Relaxed structures: I4/mcm W5Si3(110) on F-43m BAs(110)

2 cells of W5Si3(110) on 4 of BAs(110), with [001] along [001]; the film is strained by −0.4% and −2.9% in the plane and +1.4% along its normal. The learned potential PET-MAD placed the film on the substrate, for up to three pairs of terminations. DFT then relaxed up to 6 Å on each side of the interface, with the rest of the substrate held and the rest of the film rigid, and the same atoms of each slab alone.

The interface (56 As, 56 B, 24 Si and 40 W atoms), relaxed in r2SCAN+rVV10:
176
Lattice="0 4.7805 0 -13.5212 0 0 0 0 50.4" pbc="T T F"
As -10.144 1.116 6.877
As -6.764 1.116 6.877
As -3.384 1.116 6.877
As -0.004 1.116 6.877
B -11.834 2.119 7.404
B -8.454 2.119 7.404
B -5.073 2.119 7.404
B -1.693 2.119 7.404
As -11.831 3.611 8.718
As -8.451 3.611 8.718
As -5.071 3.611 8.718
As -1.69 3.611 8.718
B -10.142 4.776 8.703
B -6.762 4.776 8.703
B -3.381 4.776 8.703
B -0.001 4.776 8.703
As -13.519 1.188 10.404
As -10.138 1.188 10.404
As -6.758 1.188 10.404
As -3.378 1.188 10.404
B -11.829 2.383 10.421
B -8.448 2.383 10.421
B -5.068 2.383 10.421
B -1.688 2.383 10.421
B -10.141 0 12.096
B -6.761 0 12.096
B -3.38 0 12.096
B 0 0 12.096
As -11.831 3.585 12.096
As -8.451 3.585 12.096
As -5.07 3.585 12.096
As -1.69 3.585 12.096
As -10.141 1.195 13.787
As -6.761 1.195 13.787
As -3.38 1.195 13.787
As 0 1.195 13.787
B -11.831 2.39 13.787
B -8.451 2.39 13.787
B -5.07 2.39 13.787
B -1.69 2.39 13.787
B -10.141 0 15.477
B -6.761 0 15.477
B -3.38 0 15.477
B 0 0 15.477
As -11.831 3.585 15.477
As -8.451 3.585 15.477
As -5.07 3.585 15.477
As -1.69 3.585 15.477
As -10.141 1.195 17.167
As -6.761 1.195 17.167
As -3.38 1.195 17.167
As 0 1.195 17.167
B -11.831 2.39 17.167
B -8.451 2.39 17.167
B -5.07 2.39 17.167
B -1.69 2.39 17.167
B -10.141 0 18.857
B -6.761 0 18.857
B -3.38 0 18.857
B 0 0 18.857
As -11.831 3.585 18.857
As -8.451 3.585 18.857
As -5.07 3.585 18.857
As -1.69 3.585 18.857
As -10.141 1.195 20.547
As -6.761 1.195 20.547
As -3.38 1.195 20.547
As 0 1.195 20.547
B -11.831 2.39 20.547
B -8.451 2.39 20.547
B -5.07 2.39 20.547
B -1.69 2.39 20.547
B -10.141 0 22.237
B -6.761 0 22.237
B -3.38 0 22.237
B 0 0 22.237
As -11.831 3.585 22.237
As -8.451 3.585 22.237
As -5.07 3.585 22.237
As -1.69 3.585 22.237
As -10.141 1.195 23.927
As -6.761 1.195 23.927
As -3.38 1.195 23.927
As 0 1.195 23.927
B -11.831 2.39 23.927
B -8.451 2.39 23.927
B -5.07 2.39 23.927
B -1.69 2.39 23.927
B -13.517 0.003 25.641
B -3.385 0.003 25.641
As -11.845 3.589 25.641
As -8.451 3.598 25.593
As -5.057 3.588 25.641
As -1.691 3.586 25.597
B -10.161 4.778 25.586
B -6.741 4.778 25.586
As -10.185 1.215 27.244
As -6.718 1.215 27.245
B -8.451 2.316 27.211
B -1.691 2.33 27.203
As -13.509 1.182 27.381
As -3.392 1.182 27.381
B -11.846 2.422 27.36
B -5.056 2.421 27.36
B -10.122 0.018 28.804
B -6.781 0.018 28.804
As -8.452 3.6 28.793
As -1.691 3.468 28.89
B -3.352 0.139 29.252
B -0.03 0.139 29.252
As -11.89 3.523 29.289
As -5.014 3.523 29.288
Si -8.453 2.107 30.847
W -3.058 2.143 30.85
W -0.326 2.143 30.85
W -9.854 4.622 30.869
W -7.052 4.622 30.869
Si -1.692 4.732 30.981
W -10.875 2.197 31.739
W -6.032 2.197 31.739
W -12.79 4.623 31.806
W -4.116 4.624 31.807
Si -12.929 2.223 33.204
Si -3.977 2.223 33.203
W -8.453 3.368 33.169
W -1.693 3.431 33.209
Si -10.739 4.597 33.228
Si -6.167 4.598 33.228
W -8.453 0.985 33.252
W -1.693 1.034 33.281
W -10.828 2.2 34.547
W -6.079 2.2 34.547
W -12.837 4.609 34.544
W -4.07 4.609 34.544
Si -8.454 2.218 35.514
Si -1.693 4.578 35.533
W -3.044 2.212 35.627
W -0.341 2.212 35.628
W -9.805 4.586 35.623
W -7.101 4.586 35.623
Si -11.833 1.011 36.635
Si -5.073 1.011 36.635
Si -11.834 3.401 36.635
Si -5.073 3.401 36.635
W -9.807 2.206 37.658
W -7.101 2.206 37.656
W -3.047 4.596 37.658
W -0.34 4.596 37.656
Si -1.692 2.206 37.761
Si -8.453 4.596 37.761
W -12.83 2.205 38.692
W -4.079 2.205 38.692
W -10.839 4.596 38.692
W -6.069 4.596 38.692
W -8.456 1.009 40.045
W -1.693 1.011 40.045
W -8.453 3.401 40.045
W -1.695 3.399 40.045
Si -10.754 2.205 40.075
Si -6.157 2.203 40.074
Si -12.917 4.593 40.074
Si -3.993 4.595 40.075
W -12.875 2.204 41.476
W -4.034 2.206 41.473
W -10.794 4.596 41.473
W -6.114 4.594 41.476
W -9.808 2.205 42.428
W -7.093 2.203 42.433
W -3.047 4.596 42.428
W -0.333 4.593 42.433
Si -1.692 2.207 42.468
Si -8.453 4.597 42.468
Si -11.833 1.012 43.57
Si -5.067 1.009 43.575
Si -11.828 3.399 43.575
Si -5.073 3.402 43.57

The strained slab of I4/mcm W5Si3(110) alone (24 Si and 40 W atoms), relaxed in r2SCAN+rVV10:
64
Lattice="0 4.7805 0 -13.5212 0 0 0 0 25.92" pbc="T T F"
Si -8.453 2.232 6.505
Si -1.693 4.622 6.505
W -2.988 2.232 6.784
W -0.399 2.232 6.784
W -9.748 4.622 6.784
W -7.159 4.622 6.784
W -10.899 2.232 7.57
W -6.008 2.232 7.57
W -12.768 4.622 7.57
W -4.139 4.622 7.57
W -8.454 1.045 9.011
W -1.693 1.027 9.012
Si -12.928 2.232 9.039
Si -3.979 2.232 9.039
W -8.453 3.418 9.012
W -1.693 3.436 9.011
Si -10.739 4.622 9.039
Si -6.167 4.622 9.039
W -10.831 2.232 10.355
W -6.076 2.231 10.355
W -12.836 4.622 10.355
W -4.071 4.622 10.355
Si -8.454 2.231 11.326
Si -1.693 4.622 11.326
W -3.042 2.232 11.423
W -0.344 2.232 11.423
W -9.803 4.622 11.423
W -7.104 4.622 11.423
Si -11.834 1.036 12.442
Si -5.073 1.036 12.443
Si -11.834 3.427 12.443
Si -5.073 3.427 12.442
W -9.808 2.232 13.466
W -7.101 2.232 13.463
W -3.047 4.622 13.466
W -0.34 4.622 13.463
Si -1.692 2.232 13.568
Si -8.453 4.622 13.568
W -12.83 2.231 14.499
W -4.079 2.231 14.5
W -10.84 4.621 14.5
W -6.07 4.621 14.499
W -8.456 1.035 15.852
W -1.693 1.036 15.852
Si -10.754 2.231 15.883
Si -6.157 2.229 15.882
W -8.454 3.427 15.852
W -1.695 3.425 15.852
Si -12.917 4.619 15.882
Si -3.993 4.621 15.883
W -12.875 2.23 17.284
W -4.034 2.232 17.28
W -10.795 4.622 17.28
W -6.114 4.62 17.284
W -9.808 2.231 18.235
W -7.094 2.228 18.24
W -3.047 4.621 18.235
W -0.333 4.619 18.24
Si -1.692 2.232 18.276
Si -8.453 4.622 18.276
Si -11.833 1.037 19.378
Si -5.067 1.034 19.382
Si -11.828 3.425 19.382
Si -5.073 3.427 19.378

The interface (56 As, 56 B, 24 Si and 40 W atoms), relaxed in r2SCAN+rVV10:
176
Lattice="0 4.7805 0 -13.5212 0 0 0 0 50.4" pbc="T T F"
As -10.144 1.116 6.619
As -6.764 1.116 6.619
As -3.384 1.116 6.619
As -0.004 1.116 6.619
B -11.834 2.119 7.146
B -8.454 2.119 7.146
B -5.073 2.119 7.146
B -1.693 2.119 7.146
B -10.142 4.776 8.445
B -6.762 4.776 8.445
B -3.381 4.776 8.445
B -0.001 4.776 8.445
As -11.831 3.611 8.46
As -8.451 3.611 8.46
As -5.071 3.611 8.46
As -1.69 3.611 8.46
As -13.519 1.188 10.146
As -10.138 1.188 10.146
As -6.758 1.188 10.146
As -3.378 1.188 10.146
B -11.829 2.383 10.163
B -8.448 2.383 10.163
B -5.068 2.383 10.163
B -1.688 2.383 10.163
B -10.141 0 11.838
B -6.761 0 11.838
B -3.38 0 11.838
B 0 0 11.838
As -11.831 3.585 11.838
As -8.451 3.585 11.838
As -5.07 3.585 11.838
As -1.69 3.585 11.838
As -10.141 1.195 13.529
As -6.761 1.195 13.529
As -3.38 1.195 13.529
As 0 1.195 13.529
B -11.831 2.39 13.529
B -8.451 2.39 13.529
B -5.07 2.39 13.529
B -1.69 2.39 13.529
B -10.141 0 15.219
B -6.761 0 15.219
B -3.38 0 15.219
B 0 0 15.219
As -11.831 3.585 15.219
As -8.451 3.585 15.219
As -5.07 3.585 15.219
As -1.69 3.585 15.219
As -10.141 1.195 16.909
As -6.761 1.195 16.909
As -3.38 1.195 16.909
As 0 1.195 16.909
B -11.831 2.39 16.909
B -8.451 2.39 16.909
B -5.07 2.39 16.909
B -1.69 2.39 16.909
B -10.141 0 18.599
B -6.761 0 18.599
B -3.38 0 18.599
B 0 0 18.599
As -11.831 3.585 18.599
As -8.451 3.585 18.599
As -5.07 3.585 18.599
As -1.69 3.585 18.599
As -10.141 1.195 20.289
As -6.761 1.195 20.289
As -3.38 1.195 20.289
As 0 1.195 20.289
B -11.831 2.39 20.289
B -8.451 2.39 20.289
B -5.07 2.39 20.289
B -1.69 2.39 20.289
B -10.141 0 21.979
B -6.761 0 21.979
B -3.38 0 21.979
B 0 0 21.979
As -11.831 3.585 21.979
As -8.451 3.585 21.979
As -5.07 3.585 21.979
As -1.69 3.585 21.979
As -10.141 1.195 23.67
As -6.761 1.195 23.67
As -3.38 1.195 23.67
As 0 1.195 23.67
B -11.831 2.39 23.67
B -8.451 2.39 23.67
B -5.07 2.39 23.67
B -1.69 2.39 23.67
B -10.136 0.002 25.319
As -11.83 3.599 25.348
B -13.514 0.007 25.368
B -6.77 0.002 25.382
As -8.447 3.598 25.355
As -5.076 3.583 25.361
As -1.683 3.587 25.359
B -3.378 4.774 25.37
As -10.139 1.224 26.957
B -5.103 2.298 26.993
B -1.674 2.348 27.007
B -11.813 2.412 27.025
B -8.45 2.401 27.041
As -13.484 1.202 27.071
As -6.801 1.188 27.105
As -3.368 1.192 27.076
B -10.136 0.054 28.583
As -5.174 3.586 28.572
B -3.49 4.693 28.625
B -13.463 0.006 28.749
As -1.498 3.458 28.704
As -11.783 3.576 28.746
B -6.775 0.046 28.828
As -8.508 3.633 28.75
Si -10.102 1.266 30.17
Si -3.095 3.926 30.424
W -5.342 0.059 30.903
Si -13.333 0.291 30.866
W -7.899 0.061 31.06
Si -6.496 2.417 31.142
W -11.948 2.652 31.181
W -1.15 2.619 31.251
W -8.902 2.511 32.058
W -10.992 0.12 32.197
W -4.145 2.485 32.176
W -2.079 0.295 32.287
Si -8.83 0.144 33.489
Si -4.277 0.116 33.456
W -6.528 1.334 33.525
W -13.3 1.358 33.529
Si -10.99 2.513 33.523
W -6.557 3.726 33.469
W -13.274 3.762 33.539
Si -2.059 2.628 33.588
W -10.896 0.139 34.919
W -2.164 0.169 34.939
W -8.914 2.534 34.866
W -4.169 2.546 34.907
Si -13.284 0.16 35.844
Si -6.544 2.553 35.824
W -5.169 0.149 35.948
W -7.877 0.151 35.946
W -11.93 2.539 35.948
W -1.116 2.541 35.946
Si -9.904 1.346 36.967
Si -3.143 1.346 36.968
Si -9.904 3.736 36.968
Si -3.143 3.736 36.967
W -11.932 0.15 37.988
W -1.117 0.151 37.991
W -7.878 2.541 37.991
W -5.171 2.541 37.988
Si -6.523 0.15 38.093
Si -13.284 2.541 38.093
W -4.14 0.15 39.026
W -8.909 0.15 39.026
W -10.9 2.54 39.026
W -2.148 2.541 39.026
Si -10.988 0.13 40.392
Si -2.061 0.169 40.393
W -13.289 1.349 40.385
W -6.523 1.34 40.386
Si -4.227 2.52 40.392
Si -8.822 2.559 40.393
W -13.284 3.731 40.386
W -6.528 3.739 40.385
W -4.165 0.086 41.797
W -8.884 0.214 41.797
W -10.925 2.476 41.797
W -2.124 2.604 41.797
W -11.908 0.111 42.721
W -1.139 0.183 42.722
W -5.147 2.501 42.721
W -7.899 2.574 42.722
Si -6.523 0.148 42.839
Si -13.284 2.538 42.839
Si -3.143 1.34 43.808
Si -9.904 3.731 43.808

The strained slab of I4/mcm W5Si3(110) alone (24 Si and 40 W atoms), relaxed in r2SCAN+rVV10:
64
Lattice="0 4.7805 0 -13.5212 0 0 0 0 26.88" pbc="T T F"
Si -10.22 1.222 6.615
Si -3.46 3.612 6.616
Si -0.079 0.027 7.526
Si -6.84 2.417 7.526
W -8.23 0.062 7.718
W -12.21 2.381 7.718
W -1.47 2.453 7.718
W -5.449 4.771 7.718
W -2.478 0.113 8.594
W -4.441 2.331 8.594
W -9.239 2.503 8.594
W -11.201 4.721 8.594
Si -9.127 0.055 10.024
W -6.836 1.231 9.997
W -0.083 1.213 9.997
Si -11.314 2.389 10.024
Si -2.366 2.445 10.024
W -6.844 3.603 9.997
W -0.076 3.622 9.997
Si -4.553 4.779 10.024
W -11.224 0.023 11.358
W -2.456 0.03 11.359
W -9.217 2.421 11.358
W -4.463 2.414 11.358
Si -0.08 0.027 12.313
Si -6.841 2.417 12.314
W -8.193 0.028 12.417
W -5.486 0.026 12.419
W -12.246 2.416 12.419
W -1.433 2.418 12.417
Si -10.22 1.223 13.438
Si -3.46 1.222 13.439
Si -10.221 3.613 13.439
Si -3.46 3.613 13.438
W -12.249 0.027 14.459
W -1.434 0.028 14.462
W -8.195 2.418 14.462
W -5.488 2.417 14.459
Si -6.84 0.027 14.564
Si -0.08 2.417 14.564
W -9.226 0.027 15.497
W -4.457 0.027 15.498
W -11.217 2.417 15.498
W -2.465 2.417 15.497
Si -11.305 0.007 16.863
Si -2.378 0.045 16.864
W -6.84 1.217 16.857
W -0.084 1.226 16.856
Si -9.139 2.436 16.864
Si -4.544 2.397 16.863
W -6.845 3.616 16.856
W -0.079 3.607 16.857
W -9.201 0.091 18.268
W -11.242 2.353 18.268
W -2.441 2.481 18.268
W -4.482 4.743 18.268
W -1.456 0.06 19.193
W -5.464 2.378 19.192
W -8.216 2.45 19.193
W -12.225 4.768 19.192
Si -6.84 0.024 19.31
Si -0.079 2.415 19.31
Si -3.46 1.217 20.279
Si -10.221 3.607 20.279

The interface (56 As, 56 B, 24 Si and 40 W atoms), relaxed in r2SCAN+rVV10:
176
Lattice="0 4.7805 0 -13.5212 0 0 0 0 50.4" pbc="T T F"
As -10.144 1.116 6.989
As -6.764 1.116 6.989
As -3.384 1.116 6.989
As -0.004 1.116 6.989
B -11.834 2.119 7.516
B -8.454 2.119 7.516
B -5.073 2.119 7.516
B -1.693 2.119 7.516
As -11.831 3.611 8.83
As -8.451 3.611 8.83
As -5.071 3.611 8.83
As -1.69 3.611 8.83
B -10.142 4.776 8.815
B -6.762 4.776 8.815
B -3.381 4.776 8.815
B -0.001 4.776 8.815
As -13.519 1.188 10.516
As -10.138 1.188 10.516
As -6.758 1.188 10.516
As -3.378 1.188 10.516
B -11.829 2.383 10.533
B -8.448 2.383 10.533
B -5.068 2.383 10.533
B -1.688 2.383 10.533
B -10.141 0 12.208
B -6.761 0 12.208
B -3.38 0 12.208
B 0 0 12.208
As -11.831 3.585 12.208
As -8.451 3.585 12.208
As -5.07 3.585 12.208
As -1.69 3.585 12.208
As -10.141 1.195 13.898
As -6.761 1.195 13.898
As -3.38 1.195 13.898
As 0 1.195 13.898
B -11.831 2.39 13.898
B -8.451 2.39 13.898
B -5.07 2.39 13.898
B -1.69 2.39 13.898
B -10.141 0 15.589
B -6.761 0 15.589
B -3.38 0 15.589
B 0 0 15.589
As -11.831 3.585 15.589
As -8.451 3.585 15.589
As -5.07 3.585 15.589
As -1.69 3.585 15.589
As -10.141 1.195 17.279
As -6.761 1.195 17.279
As -3.38 1.195 17.279
As 0 1.195 17.279
B -11.831 2.39 17.279
B -8.451 2.39 17.279
B -5.07 2.39 17.279
B -1.69 2.39 17.279
B -10.141 0 18.969
B -6.761 0 18.969
B -3.38 0 18.969
B 0 0 18.969
As -11.831 3.585 18.969
As -8.451 3.585 18.969
As -5.07 3.585 18.969
As -1.69 3.585 18.969
As -10.141 1.195 20.659
As -6.761 1.195 20.659
As -3.38 1.195 20.659
As 0 1.195 20.659
B -11.831 2.39 20.659
B -8.451 2.39 20.659
B -5.07 2.39 20.659
B -1.69 2.39 20.659
B -10.141 0 22.349
B -6.761 0 22.349
B -3.38 0 22.349
B 0 0 22.349
As -11.831 3.585 22.349
As -8.451 3.585 22.349
As -5.07 3.585 22.349
As -1.69 3.585 22.349
As -10.141 1.195 24.039
As -6.761 1.195 24.039
As -3.38 1.195 24.039
As 0 1.195 24.039
B -11.831 2.39 24.039
B -8.451 2.39 24.039
B -5.07 2.39 24.039
B -1.69 2.39 24.039
B 0 0.015 25.738
As -11.848 3.599 25.716
As -8.441 3.576 25.731
As -5.081 3.577 25.731
As -1.673 3.599 25.716
B -10.147 4.77 25.704
B -3.374 4.77 25.704
B -6.761 4.778 25.79
As -10.189 1.224 27.344
As -3.332 1.224 27.343
B -8.457 2.337 27.394
B -5.063 2.337 27.393
B -11.86 2.403 27.381
B -1.662 2.403 27.381
As 0 1.198 27.465
As -6.76 1.153 27.578
B -10.214 0.052 28.964
B -3.307 0.052 28.964
As -8.519 3.613 29.003
As -5.002 3.613 29.003
As -11.92 3.542 29.111
As -1.602 3.542 29.111
B 0 0.015 29.19
B -6.76 4.674 29.467
Si -10.152 1.007 30.759
Si -3.372 1.007 30.759
Si -9.925 3.357 30.892
Si -3.599 3.357 30.893
Si -0.001 0.007 31.456
W -12.142 2.399 31.651
W -1.381 2.399 31.651
Si -6.762 2.275 31.908
W -8.033 4.664 31.892
W -5.492 4.664 31.892
W -11.236 4.668 32.77
W -2.288 4.668 32.77
W -9.082 2.204 32.9
W -4.443 2.204 32.9
W -0.002 1.036 34.055
W -0.002 3.432 34.142
Si -11.254 2.233 34.158
Si -2.271 2.233 34.158
W -6.762 3.425 34.247
Si -9.077 4.591 34.221
Si -4.448 4.591 34.221
W -6.762 1.034 34.259
W -9.168 2.221 35.604
W -4.357 2.22 35.604
W -11.158 4.609 35.567
W -2.367 4.609 35.567
Si -6.763 2.219 36.514
Si -0.003 4.609 36.514
W -12.168 2.218 36.618
W -1.355 2.22 36.616
W -8.115 4.61 36.616
W -5.407 4.608 36.618
Si -10.142 1.024 37.638
Si -3.382 1.024 37.639
Si -10.142 3.414 37.639
Si -3.382 3.414 37.638
W -8.114 2.22 38.655
W -5.41 2.22 38.654
Si -0.001 2.22 38.745
W -12.171 4.61 38.654
Si -6.761 4.61 38.745
W -1.354 4.61 38.655
W -11.145 2.219 39.706
W -2.378 2.219 39.703
W -9.139 4.609 39.703
W -4.384 4.609 39.706
Si -9.076 2.217 41.043
Si -4.448 2.217 41.043
Si -11.208 4.607 41.043
Si -2.315 4.607 41.043
W -6.764 1.016 41.058
W -0.003 1.033 41.055
W -6.763 3.423 41.055
W -0.003 3.406 41.058
W -11.208 2.218 42.433
W -2.316 2.22 42.431
W -9.076 4.61 42.431
W -4.448 4.608 42.433
W -8.04 2.218 43.292
W -5.492 2.216 43.289
W -12.252 4.606 43.289
W -1.279 4.608 43.292
Si -0.001 2.215 43.544
Si -6.762 4.605 43.544

The strained slab of I4/mcm W5Si3(110) alone (24 Si and 40 W atoms), relaxed in r2SCAN+rVV10:
64
Lattice="0 4.7805 0 -13.5212 0 0 0 0 25.92" pbc="T T F"
Si -10.147 0.987 6.59
Si -3.386 0.988 6.59
Si -10.147 3.378 6.59
Si -3.387 3.377 6.591
Si -6.767 2.182 7.572
Si -0.006 4.573 7.572
W -12.185 2.183 7.713
W -1.348 2.183 7.713
W -8.109 4.573 7.713
W -5.425 4.573 7.713
W -9.118 2.183 8.664
W -4.416 2.183 8.664
W -11.177 4.573 8.664
W -2.358 4.573 8.664
W -6.767 0.996 10.042
W -0.006 0.979 10.042
Si -11.245 2.183 10.043
Si -2.29 2.183 10.043
W -6.767 3.369 10.042
W -0.006 3.386 10.042
Si -9.05 4.573 10.043
Si -4.484 4.573 10.043
W -9.159 2.183 11.401
W -4.376 2.182 11.401
W -11.136 4.572 11.401
W -2.398 4.573 11.401
Si -6.768 2.183 12.353
Si -0.008 4.573 12.353
W -12.173 2.182 12.457
W -1.359 2.184 12.455
W -8.12 4.574 12.455
W -5.412 4.572 12.457
Si -10.147 0.988 13.477
Si -3.386 0.988 13.477
Si -10.147 3.378 13.477
Si -3.386 3.378 13.477
W -8.119 2.184 14.494
W -5.415 2.183 14.493
W -12.175 4.574 14.493
W -1.358 4.574 14.494
Si -0.005 2.184 14.584
Si -6.766 4.574 14.584
W -11.15 2.183 15.544
W -2.383 2.183 15.542
W -9.143 4.573 15.542
W -4.389 4.573 15.544
W -6.768 0.98 16.897
W -0.007 0.997 16.893
Si -9.081 2.181 16.882
Si -4.452 2.181 16.882
W -6.768 3.387 16.893
W -0.008 3.37 16.897
Si -11.213 4.571 16.882
Si -2.32 4.571 16.882
W -11.213 2.182 18.272
W -2.32 2.184 18.269
W -9.081 4.574 18.269
W -4.452 4.572 18.272
W -8.045 2.182 19.131
W -5.496 2.18 19.128
W -12.257 4.57 19.128
W -1.284 4.572 19.131
Si -0.006 2.179 19.383
Si -6.766 4.569 19.383
